Relaxed crystal structures

Hg3BeSe4 (I-42m), relaxed in HSE06+D3:
{"group": "I-42m", "cell": {"a": 5.83, "c": 11.541}, "sites": [["Hg", "2a", 0, 0, 0], ["Hg", "4d", 0, 0.5, 0.25], ["Be", "2b", 0, 0, 0.5], ["Se", "8i", 0.219, 0.219, 0.3888]]}

Hg3BeS4 (I-42m), relaxed in HSE06+D3:
{"group": "I-42m", "cell": {"a": 5.578, "c": 11.027}, "sites": [["Hg", "2a", 0, 0, 0], ["Hg", "4d", 0, 0.5, 0.25], ["Be", "2b", 0, 0, 0.5], ["S", "8i", 0.2166, 0.2166, 0.3899]]}

Cd3BeTe4 (I-42m), relaxed in HSE06+D3:
{"group": "I-42m", "cell": {"a": 6.224, "c": 12.336}, "sites": [["Cd", "2a", 0, 0, 0], ["Cd", "4d", 0, 0.5, 0.25], ["Be", "2b", 0, 0, 0.5], ["Te", "8i", 0.2237, 0.2237, 0.3861]]}

Hg3BeTe4 (I-42m), relaxed in HSE06+D3:
{"group": "I-42m", "cell": {"a": 6.214, "c": 12.341}, "sites": [["Hg", "2a", 0, 0, 0], ["Hg", "4d", 0, 0.5, 0.25], ["Be", "2b", 0, 0, 0.5], ["Te", "8i", 0.2236, 0.2236, 0.3863]]}

Cd3BeS4 (I-42m), relaxed in HSE06+D3:
{"group": "I-42m", "cell": {"a": 5.562, "c": 10.975}, "sites": [["Cd", "2a", 0, 0, 0], ["Cd", "4d", 0, 0.5, 0.25], ["Be", "2b", 0, 0, 0.5], ["S", "8i", 0.218, 0.218, 0.389]]}
